Relaxed structures: I-42d SiO2(001) on C2/c BiVO4(010)

1 cell of SiO2(001) on 1 of BiVO4(010), with [100] along [001]; the film is strained by +4.8% and +4.6% in the plane and −3.0% along its normal. The learned potential PET-MAD placed the film on the substrate, for up to three pairs of terminations. DFT then relaxed up to 6 Å on each side of the interface, with the rest of the substrate held and the rest of the film rigid, and the same atoms of each slab alone.

The interface (8 Bi, 52 O, 10 Si and 8 V atoms), relaxed in r2SCAN+rVV10:
78
Lattice="5.1104 0 0 0.0016 5.1177 0 0 0 53.76" pbc="T T F"
O 2.017 1.145 6.983
O 0.517 3.979 6.987
V 1.276 0.001 7.925
Bi 3.841 2.563 7.958
O 5.075 0.831 8.831
O 2.606 4.291 8.811
O 2.585 1.801 9.77
O 5.09 3.321 9.763
V 1.279 2.558 10.665
Bi 3.837 5.117 10.668
O 0.594 1.327 11.611
O 1.96 3.794 11.605
O 3.12 1.288 12.713
O 4.547 3.829 12.713
Bi 1.278 0 13.63
V 3.834 2.559 13.635
O 0 1.835 14.551
O 2.557 3.282 14.551
O 2.556 0.724 15.59
O 0.001 4.394 15.59
V 3.833 0 16.506
Bi 1.278 2.559 16.511
O 4.546 1.271 17.428
O 3.121 3.847 17.428
O 1.991 1.271 18.496
O 0.566 3.847 18.496
V 1.278 0 19.417
Bi 3.834 2.559 19.412
O 0.001 0.724 20.334
O 2.556 4.394 20.334
O 2.555 1.835 21.372
O 0.001 3.282 21.372
Bi 3.833 0 22.293
V 1.278 2.559 22.288
O 0.565 1.288 23.21
O 1.992 3.83 23.21
O 3.094 1.323 24.281
O 4.574 3.852 24.258
V 3.852 2.574 25.194
Bi 1.26 5.115 25.155
O 5.098 1.819 26.083
O 2.657 3.343 26.173
O 0.006 4.392 27.085
O 2.494 0.741 27.245
V 3.765 4.844 27.94
Bi 1.381 2.269 28.335
O 3.161 3.55 28.807
O 4.49 0.793 29.194
O 2.095 1.364 30.124
Si 3.616 1.156 30.575
O 4.367 2.454 31.19
O 3.725 5.024 31.582
Si 4.136 3.634 32.276
O 0.4 3.896 33.067
O 2.95 3.14 33.256
Si 1.61 3.535 34.064
O 1.147 2.269 34.952
O 1.963 4.83 34.959
Si 1.553 0.992 35.851
O 0.274 0.55 36.736
O 2.831 1.438 36.736
Si 4.108 0.992 37.622
O 4.551 2.269 38.508
O 3.666 4.829 38.504
Si 4.109 3.551 39.389
O 2.83 3.109 40.274
O 0.277 3.997 40.274
Si 1.553 3.551 41.16
O 1.166 2.249 42.034
O 1.922 4.792 42.113
Si 1.709 1.036 42.95
O 3.156 1.39 43.567
O 0.604 0.816 44.106
Si 4.292 1.258 44.71
O 4.405 2.728 45.391
O 3.851 0.132 45.784
Si 3.371 3.754 46.075
O 2.084 3.367 46.773

The strained slab of I-42d SiO2(001) alone (20 O and 10 Si atoms), relaxed in r2SCAN+rVV10:
30
Lattice="5.1104 0 0 0.0016 5.1177 0 0 0 30.24" pbc="T T F"
O 2.063 1.218 6.908
Si 3.374 0.816 7.545
O 3.856 4.434 7.82
O 4.424 1.838 8.211
Si 4.282 3.303 8.89
O 0.574 3.76 9.538
O 3.132 3.157 10.021
Si 1.698 3.511 10.665
O 1.931 4.855 11.527
O 1.167 2.288 11.577
Si 1.553 0.993 12.458
O 0.274 0.552 13.343
O 2.83 1.439 13.343
Si 4.107 0.993 14.229
O 4.55 2.271 15.116
O 3.665 4.83 15.111
Si 4.109 3.552 15.996
O 2.83 3.11 16.881
O 0.276 3.998 16.881
Si 1.553 3.552 17.767
O 1.166 2.25 18.641
O 1.921 4.793 18.72
Si 1.708 1.037 19.557
O 3.156 1.391 20.174
O 0.603 0.817 20.713
Si 4.291 1.259 21.318
O 4.404 2.729 21.998
O 3.851 0.133 22.392
Si 3.371 3.755 22.683
O 2.084 3.368 23.38

The interface (8 Bi, 52 O, 10 Si and 8 V atoms), relaxed in r2SCAN+rVV10:
78
Lattice="5.1104 0 0 0.0016 5.1177 0 0 0 53.76" pbc="T T F"
O 2.406 1.825 7.078
O 0.123 3.327 7.107
V 1.275 2.559 8.034
Bi 3.843 5.098 8.065
O 0.452 1.229 8.92
O 2.111 3.873 8.931
O 3.075 1.259 9.876
O 4.592 3.86 9.877
Bi 1.28 0.001 10.78
V 3.83 2.558 10.776
O 5.068 1.871 11.716
O 2.597 3.245 11.721
O 2.556 0.724 12.808
O 0.001 4.394 12.808
V 3.833 0 13.724
Bi 1.278 2.559 13.729
O 4.546 1.271 14.646
O 3.121 3.847 14.646
O 1.991 1.271 15.713
O 0.566 3.847 15.713
V 1.278 0 16.635
Bi 3.834 2.559 16.63
O 0.001 0.724 17.551
O 2.556 4.394 17.551
O 2.555 1.835 18.59
O 0.001 3.282 18.59
Bi 3.833 0 19.511
V 1.278 2.559 19.506
O 0.565 1.288 20.428
O 1.992 3.83 20.428
O 3.12 1.288 21.496
O 4.547 3.829 21.496
Bi 1.278 0 22.412
V 3.834 2.559 22.417
O 0 1.835 23.333
O 2.557 3.282 23.333
O 2.579 0.739 24.356
O 5.111 4.374 24.385
Bi 1.277 2.566 25.266
V 3.826 5.115 25.296
O 4.57 1.221 26.234
O 3.062 3.88 26.214
O 2.01 1.181 27.244
O 0.448 3.76 27.267
V 1.111 0.062 28.076
Bi 3.944 2.715 28.377
O 5.038 0.851 28.939
O 2.167 4.371 29.307
O 4.926 3.438 30.143
Si 1.305 3.75 30.605
O 2.08 2.365 31.016
O 1.412 4.912 31.724
Si 1.866 1.268 32.211
O 3.265 1.092 32.98
O 0.704 1.873 33.16
Si 4.474 1.472 33.971
O 4.01 2.744 34.849
O 4.834 0.184 34.874
Si 4.42 4.016 35.754
O 0.587 3.57 36.639
O 3.141 4.457 36.639
Si 1.864 4.016 37.525
O 1.42 0.179 38.408
O 2.307 2.739 38.412
Si 1.864 1.457 39.292
O 3.142 1.011 40.178
O 0.585 1.899 40.177
Si 4.419 1.457 41.063
O 4.032 2.759 41.937
O 4.786 0.216 42.017
Si 4.575 3.972 42.853
O 0.913 3.618 43.47
O 3.471 4.192 44.009
Si 2.048 3.75 44.614
O 2.16 2.28 45.294
O 1.608 4.876 45.688
Si 1.126 1.254 45.979
O 4.95 1.641 46.677
